Relaxed structures: F-43m GaAs(100) on Fm-3m HoN(100)

4 cells of GaAs(100) on 5 of HoN(100), with [01-1] along [01-3]; the film is strained by −4.1% and −4.1% in the plane and +3.8% along its normal. The learned potential PET-MAD placed the film on the substrate, for up to three pairs of terminations. DFT then relaxed up to 6 Å on each side of the interface, with the rest of the substrate held and the rest of the film rigid, and the same atoms of each slab alone.

The interface (32 As, 32 Ga, 50 Ho and 50 N atoms), relaxed in r2SCAN+rVV10:
164
Lattice="3.4255 6.8509 0 -6.8509 3.4255 0 0 0 60.48" pbc="T T F"
Ho -1.713 1.711 7.435
Ho -5.138 5.136 7.435
Ho -1.713 5.136 7.435
Ho 1.713 5.136 7.435
Ho -1.713 8.562 7.435
N -3.43 3.423 7.477
N -0.004 3.423 7.477
N -3.43 6.848 7.477
N -0.004 6.848 7.477
N 3.421 6.848 7.477
N -1.717 1.713 9.812
Ho -6.849 3.425 9.83
Ho -3.423 3.425 9.83
Ho 0.002 3.425 9.83
N -5.142 5.138 9.812
N -1.717 5.138 9.812
N 1.709 5.138 9.812
Ho -3.423 6.851 9.83
Ho 0.002 6.851 9.83
N -1.717 8.563 9.812
N 0 0 12.299
Ho -1.713 1.713 12.299
N -3.425 3.425 12.299
N 0 3.425 12.299
Ho -5.138 5.138 12.299
Ho -1.713 5.138 12.299
Ho 1.713 5.138 12.299
N -3.425 6.851 12.299
N 0 6.851 12.299
Ho -1.713 8.564 12.299
Ho 0 0 14.721
N -1.713 1.713 14.721
Ho -3.425 3.425 14.721
Ho 0 3.425 14.721
N -5.138 5.138 14.721
N -1.713 5.138 14.721
N 1.713 5.138 14.721
Ho -3.425 6.851 14.721
Ho 0 6.851 14.721
N -1.713 8.564 14.721
N 0 0 17.143
Ho -1.713 1.713 17.143
N -3.425 3.425 17.143
N 0 3.425 17.143
Ho -5.138 5.138 17.143
Ho -1.713 5.138 17.143
Ho 1.713 5.138 17.143
N -3.425 6.851 17.143
N 0 6.851 17.143
Ho -1.713 8.564 17.143
Ho 0 0 19.566
N -1.713 1.713 19.566
Ho -3.425 3.425 19.566
Ho 0 3.425 19.566
N -5.138 5.138 19.566
N -1.713 5.138 19.566
N 1.713 5.138 19.566
Ho -3.425 6.851 19.566
Ho 0 6.851 19.566
N -1.713 8.564 19.566
N 0 0 21.988
Ho -1.713 1.713 21.988
N -3.425 3.425 21.988
N 0 3.425 21.988
Ho -5.138 5.138 21.988
Ho -1.713 5.138 21.988
Ho 1.713 5.138 21.988
N -3.425 6.851 21.988
N 0 6.851 21.988
Ho -1.713 8.564 21.988
Ho 0 0 24.41
N -1.713 1.713 24.41
Ho -3.425 3.425 24.41
Ho 0 3.425 24.41
N -5.138 5.138 24.41
N -1.713 5.138 24.41
N 1.713 5.138 24.41
Ho -3.425 6.851 24.41
Ho 0 6.851 24.41
N -1.713 8.564 24.41
Ho -1.737 1.737 26.805
N -0.025 3.45 26.842
Ho -5.117 5.116 26.802
Ho 1.711 5.14 26.817
N -3.4 10.255 26.84
N -3.427 3.425 26.876
Ho -1.708 5.156 26.853
N -0.034 6.847 26.857
N -3.391 6.858 26.854
Ho -1.717 8.547 26.85
N -1.673 1.659 29.037
N -5.172 5.198 29.035
N 1.715 5.141 29.094
Ho -0.048 0.082 29.172
Ho 0.047 3.351 29.177
Ho -3.429 3.427 29.298
N -1.746 5.13 29.334
Ho 0.113 6.841 29.289
Ho -3.536 6.862 29.273
N -1.683 8.573 29.344
Ga -1.548 4.93 31.297
Ga -1.928 8.779 31.295
As -1.956 2.614 32.025
As -5.009 4.232 32.038
As 0.138 6.365 32.224
As -3.484 7.202 32.22
Ga -0.062 1.675 33.417
Ga 1.716 5.055 33.595
Ga -3.469 3.418 33.752
Ga -1.67 6.809 33.829
As 0.8 3.335 35.03
As 2.574 6.828 35.023
As -2.576 5.089 35.218
As -0.868 8.566 35.223
Ga -0.839 4.214 36.599
Ga -4.336 5.976 36.581
Ga 0.88 7.646 36.58
Ga -2.625 9.413 36.599
As -1.73 2.53 38.059
As -5.155 4.243 38.059
As -0.017 5.956 38.059
As -3.442 7.668 38.059
Ga -0.017 1.674 39.524
Ga -3.442 3.387 39.524
Ga 1.696 5.099 39.524
Ga -1.73 6.812 39.524
As 0.84 3.387 40.989
As -2.586 5.099 40.989
As 2.552 6.812 40.989
As -0.873 8.525 40.989
Ga -0.873 4.243 42.455
Ga -4.299 5.956 42.455
Ga 0.84 7.668 42.455
Ga -2.586 9.381 42.455
As -1.73 2.53 43.92
As -5.155 4.243 43.92
As -0.017 5.956 43.92
As -3.442 7.668 43.92
Ga -0.017 1.674 45.386
Ga -3.442 3.387 45.386
Ga 1.696 5.099 45.386
Ga -1.73 6.812 45.386
As 0.84 3.387 46.851
As -2.586 5.099 46.851
As 2.552 6.812 46.851
As -0.873 8.525 46.851
Ga -0.873 4.243 48.317
Ga -4.299 5.956 48.317
Ga 0.84 7.668 48.317
Ga -2.586 9.381 48.317
As -1.736 2.524 49.772
As -5.153 4.25 49.772
As -0.015 5.962 49.772
As -3.449 7.662 49.772
Ga -0.019 1.675 51.268
Ga -3.445 3.385 51.271
Ga 1.693 5.098 51.271
Ga -1.732 6.813 51.268
As 0.518 3.544 52.817
As -2.275 4.945 52.818
As 2.863 6.658 52.818
As -1.195 8.682 52.817
Ga -4.304 5.957 52.943
Ga 0.835 7.67 52.943

The strained slab of F-43m GaAs(100) alone (32 As and 32 Ga atoms), relaxed in r2SCAN+rVV10:
64
Lattice="3.4255 6.8509 0 -6.8509 3.4255 0 0 0 34.56" pbc="T T F"
Ga -0.877 4.255 6.733
Ga -2.59 9.393 6.734
As -1.904 2.205 6.902
As -4.99 4.593 6.904
As 0.148 6.306 6.903
As -3.616 7.343 6.904
Ga -0.022 1.687 8.464
Ga -3.447 3.4 8.464
Ga 1.691 5.113 8.464
Ga -1.734 6.825 8.464
As 0.82 3.407 9.953
As -2.579 5.107 9.953
As 2.56 6.819 9.953
As -0.893 8.545 9.953
Ga -0.879 4.257 11.428
Ga -4.305 5.969 11.409
Ga 0.833 7.682 11.409
Ga -2.592 9.395 11.428
As -1.738 2.545 12.886
As -5.163 4.258 12.886
As -0.025 5.97 12.886
As -3.451 7.683 12.886
Ga -0.025 1.689 14.351
Ga -3.451 3.401 14.351
Ga 1.688 5.114 14.351
Ga -1.738 6.827 14.351
As 0.831 3.401 15.817
As -2.594 5.114 15.817
As 2.544 6.827 15.817
As -0.882 8.54 15.817
Ga -0.882 4.258 17.282
Ga -4.307 5.97 17.282
Ga 0.831 7.683 17.282
Ga -2.594 9.396 17.282
As -1.738 2.545 18.748
As -5.163 4.258 18.748
As -0.025 5.97 18.748
As -3.451 7.683 18.748
Ga -0.025 1.689 20.213
Ga -3.451 3.401 20.213
Ga 1.688 5.114 20.213
Ga -1.738 6.827 20.213
As 0.831 3.401 21.679
As -2.594 5.114 21.679
As 2.544 6.827 21.679
As -0.882 8.54 21.679
Ga -0.882 4.258 23.144
Ga -4.307 5.97 23.144
Ga 0.831 7.683 23.144
Ga -2.594 9.396 23.144
As -1.744 2.539 24.599
As -5.162 4.264 24.6
As -0.023 5.977 24.6
As -3.457 7.677 24.599
Ga -0.027 1.689 26.095
Ga -3.454 3.4 26.098
Ga 1.685 5.113 26.098
Ga -1.74 6.828 26.095
As 0.51 3.559 27.644
As -2.283 4.96 27.645
As 2.855 6.673 27.645
As -1.203 8.697 27.644
Ga -4.312 5.972 27.77
Ga 0.826 7.685 27.77

The interface (32 As, 32 Ga, 50 Ho and 50 N atoms), relaxed in r2SCAN+rVV10:
164
Lattice="3.4255 6.8509 0 -6.8509 3.4255 0 0 0 64" pbc="T T F"
Ho -1.713 1.711 7.778
N -3.43 3.423 7.82
N -0.004 3.423 7.82
Ho -5.138 5.136 7.778
Ho -1.713 5.136 7.778
Ho 1.713 5.136 7.778
N -3.43 6.848 7.82
N -0.004 6.848 7.82
N 3.421 6.848 7.82
Ho -1.713 8.562 7.778
N -1.717 1.713 10.155
Ho -6.849 3.425 10.173
Ho -3.423 3.425 10.173
Ho 0.002 3.425 10.173
N -5.142 5.138 10.155
N -1.717 5.138 10.155
N 1.709 5.138 10.155
Ho -3.423 6.851 10.173
Ho 0.002 6.851 10.173
N -1.717 8.563 10.155
N 0 0 12.642
Ho -1.713 1.713 12.642
N -3.425 3.425 12.642
N 0 3.425 12.642
Ho -5.138 5.138 12.642
Ho -1.713 5.138 12.642
Ho 1.713 5.138 12.642
N -3.425 6.851 12.642
N 0 6.851 12.642
Ho -1.713 8.564 12.642
Ho 0 0 15.064
N -1.713 1.713 15.064
Ho -3.425 3.425 15.064
Ho 0 3.425 15.064
N -5.138 5.138 15.064
N -1.713 5.138 15.064
N 1.713 5.138 15.064
Ho -3.425 6.851 15.064
Ho 0 6.851 15.064
N -1.713 8.564 15.064
N 0 0 17.486
Ho -1.713 1.713 17.486
N -3.425 3.425 17.486
N 0 3.425 17.486
Ho -5.138 5.138 17.486
Ho -1.713 5.138 17.486
Ho 1.713 5.138 17.486
N -3.425 6.851 17.486
N 0 6.851 17.486
Ho -1.713 8.564 17.486
Ho 0 0 19.908
N -1.713 1.713 19.908
Ho -3.425 3.425 19.908
Ho 0 3.425 19.908
N -5.138 5.138 19.908
N -1.713 5.138 19.908
N 1.713 5.138 19.908
Ho -3.425 6.851 19.908
Ho 0 6.851 19.908
N -1.713 8.564 19.908
N 0 0 22.331
Ho -1.713 1.713 22.331
N -3.425 3.425 22.331
N 0 3.425 22.331
Ho -5.138 5.138 22.331
Ho -1.713 5.138 22.331
Ho 1.713 5.138 22.331
N -3.425 6.851 22.331
N 0 6.851 22.331
Ho -1.713 8.564 22.331
Ho 0 0 24.753
N -1.713 1.713 24.753
Ho -3.425 3.425 24.753
Ho 0 3.425 24.753
N -5.138 5.138 24.753
N -1.713 5.138 24.753
N 1.713 5.138 24.753
Ho -3.425 6.851 24.753
Ho 0 6.851 24.753
N -1.713 8.564 24.753
Ho -1.724 1.704 27.169
N -3.417 3.425 27.168
N 0.017 3.444 27.214
Ho -5.124 5.145 27.164
Ho -1.693 5.13 27.169
Ho 1.718 5.139 27.177
N -3.441 6.849 27.198
N 0.013 6.844 27.202
Ho -1.707 8.569 27.165
N -3.43 10.261 27.19
N -1.657 1.705 29.439
N -1.743 8.542 29.43
Ho -6.788 3.47 29.54
N -5.136 5.105 29.474
N -1.716 5.142 29.488
Ho -3.414 3.445 29.571
Ho -0.043 3.374 29.574
N 1.668 5.154 29.563
Ho -3.356 6.776 29.555
Ho -0.04 6.92 29.606
As 2.006 5.038 31.461
As -3.41 1.891 32.063
Ga 0.665 4.716 33.535
Ga -4.012 6.987 33.685
Ga -1.859 1.591 33.78
Ga -4.634 2.856 33.806
As -0.602 3.209 34.99
As -4.071 4.881 34.955
As 1.04 6.534 35.106
As -2.466 8.201 35.123
Ga 1.065 2.255 36.488
Ga -2.354 4.043 36.465
Ga -0.671 7.428 36.546
Ga 2.751 5.73 36.596
As 0.205 0.594 38.007
As -3.215 2.322 37.969
As 1.896 3.972 37.998
As -1.517 5.712 37.996
Ga -1.511 1.437 39.457
Ga -4.937 3.15 39.457
Ga 0.201 4.863 39.457
Ga -3.224 6.575 39.457
As -0.655 3.15 40.923
As -4.08 4.863 40.923
As 1.058 6.575 40.923
As -2.368 8.288 40.923
Ga 1.058 2.294 42.388
Ga -2.368 4.006 42.388
Ga 2.77 5.719 42.388
Ga -0.655 7.432 42.388
As 0.201 0.581 43.854
As -3.224 2.293 43.854
As 1.914 4.006 43.854
As -1.511 5.719 43.854
Ga -1.511 1.437 45.319
Ga -4.937 3.15 45.319
Ga 0.201 4.863 45.319
Ga -3.224 6.575 45.319
As -0.655 3.15 46.785
As -4.08 4.863 46.785
As 1.058 6.575 46.785
As -2.368 8.288 46.785
Ga 1.058 2.294 48.25
Ga -2.368 4.006 48.25
Ga 2.77 5.719 48.25
Ga -0.655 7.432 48.25
As 0.201 0.581 49.715
As -3.224 2.293 49.715
As 1.914 4.006 49.715
As -1.511 5.719 49.715
Ga -1.529 1.446 51.185
Ga -4.919 3.141 51.18
Ga 0.219 4.854 51.18
Ga -3.242 6.584 51.185
As -0.659 3.155 52.67
As -4.085 4.861 52.669
As 1.053 6.574 52.669
As -2.372 8.293 52.67
Ga 0.853 1.896 54.069
Ga -2.171 4.409 54.08
Ga 2.967 6.121 54.08
Ga -0.86 7.034 54.069
As 0.155 0.612 55.887
As -1.557 5.75 55.887

The strained slab of F-43m GaAs(100) alone (32 As and 32 Ga atoms), relaxed in r2SCAN+rVV10:
64
Lattice="3.4255 6.8509 0 -6.8509 3.4255 0 0 0 38.4" pbc="T T F"
As -3.129 2.291 7.152
As -4.837 7.44 7.152
Ga -1.824 1.647 8.97
Ga -4.428 2.948 8.971
Ga 0.712 4.663 8.97
Ga -3.536 6.786 8.97
As -0.557 3.156 10.389
As -3.983 4.868 10.389
As 1.155 6.581 10.391
As -2.27 8.293 10.39
Ga -2.262 4.028 11.874
Ga -5.703 5.71 11.874
Ga -0.564 7.424 11.875
Ga -3.975 9.166 11.875
As -3.127 2.302 13.334
As -6.553 4.014 13.349
As -1.415 5.726 13.349
As -4.841 7.439 13.333
Ga -1.415 1.446 14.806
Ga -4.84 3.159 14.806
Ga 0.298 4.872 14.806
Ga -3.127 6.584 14.806
As -0.558 3.159 16.271
As -3.984 4.872 16.271
As 1.155 6.584 16.271
As -2.271 8.297 16.271
Ga -2.271 4.015 17.737
Ga -5.696 5.728 17.737
Ga -0.558 7.441 17.737
Ga -3.984 9.153 17.737
As -3.127 2.302 19.202
As -6.553 4.015 19.202
As -1.415 5.728 19.202
As -4.84 7.441 19.202
Ga -1.415 1.446 20.668
Ga -4.84 3.159 20.668
Ga 0.298 4.872 20.668
Ga -3.127 6.584 20.668
As -0.558 3.159 22.133
As -3.984 4.872 22.133
As 1.155 6.584 22.133
As -2.271 8.297 22.133
Ga -2.271 4.015 23.599
Ga -5.696 5.728 23.599
Ga -0.558 7.441 23.599
Ga -3.984 9.153 23.599
As -3.127 2.302 25.064
As -6.553 4.015 25.064
As -1.415 5.728 25.064
As -4.84 7.441 25.064
Ga -1.432 1.455 26.534
Ga -4.822 3.15 26.528
Ga 0.316 4.863 26.528
Ga -3.145 6.593 26.534
As -0.562 3.164 28.018
As -3.989 4.87 28.018
As 1.15 6.583 28.018
As -2.275 8.302 28.018
Ga 0.95 1.905 29.417
Ga -2.074 4.418 29.429
Ga 3.064 6.13 29.429
Ga -0.763 7.043 29.417
As 0.252 0.621 31.236
As -1.46 5.759 31.236
